Relaxed structures: I-42d CuAlS2(110) on I-42d CuAlTe2(110)

4 cells of CuAlS2(110) on 3 of CuAlTe2(110), with [1-10] along [1-11]; the film is strained by −0.4% and −1.7% in the plane and +0.8% along its normal. The learned potential PET-MAD placed the film on the substrate, for up to three pairs of terminations. DFT then relaxed up to 6 Å on each side of the interface, with the rest of the substrate held and the rest of the film rigid, and the same atoms of each slab alone.

The interface (67 Al, 67 Cu, 80 S and 54 Te atoms), relaxed in r2SCAN+rVV10:
268
Lattice="7.3394 0 0 0.1212 20.8014 0 0 0 50.4" pbc="T T F"
Te 7.248 2.566 6.66
Te 4.842 9.5 6.66
Te 2.436 16.433 6.66
Te 2.344 6.087 7.002
Te 7.277 13.021 7.002
Te 4.871 19.955 7.002
Cu 6.935 0.307 7.701
Cu 4.529 7.241 7.701
Cu 2.123 14.175 7.701
Al 1.873 3.648 7.793
Al 6.806 10.582 7.793
Al 4.4 17.515 7.793
Cu 6.497 3.397 8.954
Cu 4.091 10.33 8.954
Cu 1.685 17.264 8.954
Al 3.651 0.074 9.166
Te 3.84 2.682 9.191
Te 6.152 5.999 9.174
Al 1.245 7.007 9.166
Te 1.434 9.616 9.191
Te 3.746 12.933 9.174
Al 6.178 13.941 9.166
Te 6.367 16.549 9.191
Te 1.34 19.867 9.174
Cu 2.492 3.472 11.236
Cu 0.086 10.406 11.236
Cu 5.019 17.339 11.236
Te 0.058 2.599 11.253
Te 2.444 6.05 11.325
Al 4.923 6.899 11.296
Te 4.991 9.533 11.253
Te 7.377 12.984 11.325
Al 2.517 13.833 11.296
Te 2.585 16.466 11.253
Te 4.971 19.918 11.325
Al 7.45 20.767 11.296
Cu 3.67 0 13.413
Te 3.663 2.569 13.375
Al 6.136 3.467 13.413
Cu 1.264 6.934 13.413
Te 1.257 9.503 13.375
Al 3.73 10.401 13.413
Cu 6.197 13.868 13.413
Te 6.19 16.437 13.375
Al 1.324 17.334 13.413
Te 6.173 6.098 13.45
Te 3.767 13.032 13.45
Te 1.361 19.966 13.45
Cu 0 0 15.54
Al 2.467 3.467 15.54
Te 2.504 6.098 15.502
Cu 4.933 6.934 15.54
Al 0.061 10.401 15.54
Te 0.098 13.032 15.502
Cu 2.527 13.868 15.54
Al 4.994 17.334 15.54
Te 5.031 19.966 15.502
Te 7.333 2.569 15.578
Te 4.926 9.503 15.578
Te 2.52 16.437 15.578
Te 6.13 6.036 17.63
Te 3.724 12.97 17.63
Te 1.317 19.904 17.63
Al 3.67 0 17.667
Te 3.707 2.631 17.705
Cu 6.136 3.467 17.667
Al 1.264 6.934 17.667
Te 1.301 9.565 17.705
Cu 3.73 10.401 17.667
Al 6.197 13.868 17.667
Te 6.234 16.499 17.705
Cu 1.324 17.334 17.667
Te 5.032 9.533 19.629
Te 4.993 19.864 19.749
Te 7.345 2.62 19.786
Cu 2.451 3.44 19.817
Te 2.482 6.01 19.821
Al 4.961 6.9 19.817
Cu 0.081 10.421 19.788
Te 7.408 12.979 19.845
Al 2.555 13.88 19.83
Te 2.57 16.511 19.801
Al 7.44 20.794 19.77
Cu 5.04 17.261 19.886
Cu 3.627 0.203 21.638
Al 3.775 10.478 21.697
Te 1.343 9.482 21.802
Cu 1.314 6.956 21.881
Te 6.27 16.262 21.947
Al 1.307 17.403 21.949
Te 1.421 19.987 21.872
Al 6.107 3.372 21.986
Te 6.255 6.011 21.966
Te 3.561 2.742 22.068
Te 3.745 13.083 22.051
Cu 6.259 13.631 22.055
Cu 4.531 7.091 23.401
Al 4.768 17.801 23.384
Te 5.044 20.238 23.646
Te 4.956 9.542 23.727
Te 0.125 2.24 24.045
Al 0.098 10.107 24.019
Te 0.175 12.683 24.114
Cu 0.2 20.425 24.067
Te 2.299 6.324 24.182
Te 2.545 16.651 24.185
Al 2.524 3.723 24.381
Cu 2.636 13.604 24.402
S 4.175 14.291 26.04
S 4.133 3.867 26.108
S 0.406 9.158 26.153
S 0.455 19.552 26.152
Al 6.063 2.703 26.364
Al 6.085 13.211 26.384
Al 2.154 7.763 26.459
Al 2.197 18.258 26.505
S 0.399 14.696 26.639
S 4.026 19.508 26.638
S 0.334 4.228 26.656
S 3.908 9.103 26.677
Cu 2.316 13.507 26.939
Cu 2.262 3.096 26.982
Cu 5.942 8.202 26.973
Cu 6.045 18.568 27.013
Cu 3.881 5.075 28.135
Cu 3.934 15.41 28.073
S 5.813 1.362 28.186
Cu 0.283 10.34 28.173
S 5.853 11.784 28.185
Cu 0.36 20.669 28.155
Al 3.943 0.064 28.356
S 2.076 1.345 28.385
S 5.73 6.529 28.436
S 2.139 6.573 28.38
Al 3.977 10.519 28.366
S 2.117 11.777 28.369
S 2.236 16.976 28.369
Al 0.355 15.764 28.537
S 5.771 16.91 28.469
Al 0.284 5.335 28.558
Cu 5.762 2.59 30.144
Cu 5.814 13.004 30.146
Al 2.104 2.642 30.24
S 3.924 3.967 30.213
S 0.272 9.19 30.208
S 3.989 9.242 30.243
Al 2.155 13.063 30.234
S 3.978 14.376 30.22
Cu 2.224 18.289 30.238
Al 5.835 18.28 30.249
S 0.34 19.591 30.224
S 0.27 3.933 30.296
Cu 2.157 7.898 30.25
Al 5.765 7.89 30.253
S 0.324 14.35 30.284
S 4.059 19.64 30.251
Al 0.254 0.068 32.11
Cu 3.937 0.052 32.121
S 2.08 1.376 32.087
S 5.783 1.395 32.139
Cu 0.298 5.253 32.121
Al 3.954 5.268 32.11
S 2.144 6.595 32.139
S 5.78 6.577 32.087
Al 0.315 10.468 32.11
Cu 3.998 10.453 32.121
S 2.141 11.777 32.087
S 5.844 11.795 32.139
Cu 0.358 15.653 32.121
Al 4.015 15.669 32.11
S 2.204 16.996 32.139
S 5.841 16.977 32.087
Cu 2.118 2.652 33.985
Al 5.774 2.668 34
S 0.26 3.977 34.023
S 3.963 3.994 33.971
Al 2.135 7.868 34
Cu 5.818 7.852 33.985
S 0.324 9.195 33.971
S 3.96 9.177 34.023
Cu 2.178 13.052 33.985
Al 5.835 13.068 34
S 0.321 14.378 34.023
S 4.024 14.395 33.971
Al 2.195 18.269 34
Cu 5.878 18.253 33.985
S 0.384 19.595 33.971
S 4.021 19.578 34.023
S 5.75 1.376 35.847
S 2.11 6.577 35.847
S 5.81 11.777 35.847
S 2.171 16.977 35.847
Cu 0.268 0.052 35.881
Al 3.924 0.068 35.871
S 2.114 1.395 35.899
Al 0.284 5.268 35.871
Cu 3.967 5.253 35.881
S 5.814 6.595 35.899
Cu 0.328 10.453 35.881
Al 3.984 10.468 35.871
S 2.174 11.795 35.899
Al 0.345 15.669 35.871
Cu 4.028 15.653 35.881
S 5.874 16.996 35.899
Cu 5.788 2.652 37.746
S 0.293 3.994 37.731
Cu 2.148 7.852 37.746
S 3.993 9.195 37.731
Cu 5.848 13.052 37.746
S 0.354 14.395 37.731
Cu 2.209 18.253 37.746
S 4.054 19.595 37.731
Al 2.104 2.668 37.76
S 3.93 3.977 37.783
Al 5.804 7.868 37.76
S 0.291 9.177 37.783
Al 2.165 13.068 37.76
S 3.991 14.378 37.783
Al 5.865 18.269 37.76
S 0.351 19.578 37.783
Al 0.235 0.051 39.634
S 2.068 1.368 39.621
S 5.784 1.401 39.641
Al 3.935 5.252 39.634
S 2.144 6.601 39.641
S 5.768 6.569 39.621
Al 0.296 10.452 39.634
S 2.129 11.769 39.621
S 5.844 11.802 39.641
Al 3.996 15.652 39.634
S 2.205 17.002 39.641
S 5.829 16.969 39.621
Cu 3.941 0.057 39.668
Cu 0.302 5.257 39.668
Cu 4.002 10.458 39.668
Cu 0.362 15.658 39.668
S 3.922 3.908 41.439
S 0.283 9.108 41.439
S 3.983 14.308 41.439
S 0.344 19.509 41.439
Al 5.819 2.688 41.522
S 0.351 3.928 41.532
Al 2.18 7.888 41.522
S 4.051 9.129 41.532
Al 5.88 13.089 41.522
S 0.411 14.329 41.532
Al 2.24 18.289 41.522
S 4.112 19.529 41.532
Cu 2.166 2.369 41.716
Cu 5.866 7.57 41.716
Cu 2.226 12.77 41.716
Cu 5.926 17.97 41.716
Cu 0.342 0.432 42.816
Al 3.791 0.535 42.825
Cu 4.042 5.632 42.816
Al 0.152 5.735 42.825
Cu 0.402 10.833 42.816
Al 3.852 10.935 42.825
Cu 4.102 16.033 42.816
Al 0.212 16.136 42.825
S 5.732 1.444 43.37
S 2.093 6.644 43.37
S 5.793 11.845 43.37
S 2.154 17.045 43.37
S 2.069 1.395 43.761
S 5.769 6.595 43.761
S 2.13 11.795 43.761
S 5.83 16.996 43.761

The strained slab of I-42d CuAlS2(110) alone (40 Al, 40 Cu and 80 S atoms), relaxed in r2SCAN+rVV10:
160
Lattice="7.3394 0 0 0.1212 20.8014 0 0 0 30.72" pbc="T T F"
S 3.915 4.015 6.519
S 0.276 9.215 6.519
S 3.975 14.416 6.519
S 0.336 19.616 6.519
S 0.245 4.043 6.901
S 3.945 9.243 6.901
S 0.305 14.444 6.901
S 4.005 19.644 6.901
Cu 2.197 3.023 7.446
Al 5.638 3.131 7.445
Cu 5.897 8.223 7.446
Al 1.999 8.331 7.445
Cu 2.257 13.425 7.446
Al 5.699 13.532 7.445
Cu 5.957 18.624 7.447
Al 2.06 18.732 7.445
Cu 4.003 4.998 8.565
Cu 0.364 10.199 8.565
Cu 4.064 15.399 8.565
Cu 0.424 20.599 8.564
Al 3.969 0.079 8.758
S 2.079 1.312 8.848
S 5.836 1.331 8.754
Al 0.33 5.28 8.758
S 2.197 6.532 8.754
S 5.779 6.512 8.848
Al 4.03 10.48 8.758
S 2.14 11.713 8.848
S 5.897 11.732 8.754
Al 0.391 15.681 8.758
S 2.258 16.932 8.754
S 5.84 16.913 8.848
Cu 5.797 2.655 10.628
S 0.301 4.003 10.643
Cu 2.157 7.855 10.628
S 4.001 9.203 10.642
Cu 5.858 13.056 10.628
S 0.362 14.403 10.643
Cu 2.218 18.256 10.629
S 4.062 19.604 10.643
Al 2.093 2.651 10.662
S 3.921 3.973 10.668
Al 5.793 7.851 10.662
S 0.282 9.173 10.668
Al 2.154 13.052 10.662
S 3.982 14.373 10.668
Al 5.854 18.252 10.662
S 0.342 19.574 10.668
Cu 3.94 0.05 12.546
Al 0.257 0.065 12.535
S 2.083 1.374 12.512
Cu 0.301 5.25 12.546
Al 3.957 5.266 12.535
S 5.783 6.574 12.512
Al 0.318 10.466 12.535
Cu 4.001 10.45 12.546
S 2.144 11.774 12.512
Cu 0.361 15.651 12.546
Al 4.018 15.666 12.535
S 5.844 16.975 12.512
S 5.786 1.392 12.564
S 2.147 6.592 12.564
S 5.847 11.793 12.564
S 2.207 16.993 12.564
Cu 2.121 2.649 14.41
Al 5.777 2.665 14.425
S 0.263 3.975 14.448
S 3.966 3.992 14.396
Cu 5.821 7.849 14.41
Al 2.138 7.866 14.425
S 0.327 9.192 14.396
S 3.963 9.175 14.448
Cu 2.181 13.05 14.41
Al 5.838 13.066 14.425
S 0.324 14.375 14.448
S 4.027 14.392 14.396
Cu 5.881 18.25 14.41
Al 2.198 18.266 14.425
S 0.387 19.593 14.396
S 4.024 19.576 14.448
Cu 0.27 0.05 16.306
Al 3.927 0.065 16.296
S 2.116 1.392 16.324
S 5.753 1.374 16.272
Al 0.287 5.266 16.296
Cu 3.97 5.25 16.306
S 2.113 6.574 16.272
S 5.816 6.592 16.324
Cu 0.331 10.45 16.306
Al 3.987 10.466 16.296
S 2.177 11.793 16.324
S 5.813 11.774 16.272
Al 0.348 15.666 16.296
Cu 4.031 15.651 16.306
S 2.174 16.975 16.272
S 5.877 16.993 16.324
Cu 5.79 2.649 18.171
Al 2.107 2.665 18.185
S 0.296 3.992 18.156
S 3.933 3.975 18.208
Cu 2.151 7.849 18.171
Al 5.807 7.866 18.185
S 0.294 9.175 18.208
S 3.996 9.192 18.156
Cu 5.851 13.05 18.171
Al 2.168 13.066 18.185
S 0.357 14.392 18.156
S 3.994 14.375 18.208
Cu 2.212 18.25 18.171
Al 5.868 18.266 18.185
S 0.354 19.576 18.208
S 4.057 19.593 18.156
S 2.071 1.366 20.046
S 5.771 6.566 20.046
S 2.132 11.766 20.046
S 5.832 16.967 20.046
Al 0.238 0.049 20.059
Cu 3.944 0.055 20.093
S 5.786 1.399 20.066
Al 3.938 5.249 20.059
Cu 0.305 5.255 20.093
S 2.147 6.599 20.066
Al 0.299 10.449 20.059
Cu 4.005 10.455 20.093
S 5.847 11.799 20.066
Al 3.999 15.65 20.059
Cu 0.365 15.655 20.093
S 2.208 17 20.066
Al 5.822 2.686 21.947
S 3.925 3.905 21.864
Al 2.183 7.886 21.947
S 0.286 9.106 21.864
Al 5.883 13.086 21.947
S 3.986 14.306 21.864
Al 2.243 18.287 21.947
S 0.347 19.506 21.864
S 0.354 3.926 21.957
S 4.054 9.126 21.957
S 0.414 14.327 21.957
S 4.114 19.527 21.957
Cu 2.169 2.367 22.141
Cu 5.869 7.567 22.141
Cu 2.229 12.768 22.141
Cu 5.929 17.968 22.141
Cu 0.345 0.43 23.241
Al 3.794 0.532 23.25
Cu 4.045 5.63 23.241
Al 0.155 5.733 23.25
Cu 0.405 10.83 23.241
Al 3.855 10.933 23.25
Cu 4.105 16.031 23.241
Al 0.215 16.133 23.25
S 5.735 1.442 23.795
S 2.096 6.642 23.795
S 5.796 11.842 23.795
S 2.157 17.043 23.795
S 2.072 1.392 24.186
S 5.772 6.593 24.186
S 2.133 11.793 24.186
S 5.832 16.993 24.186
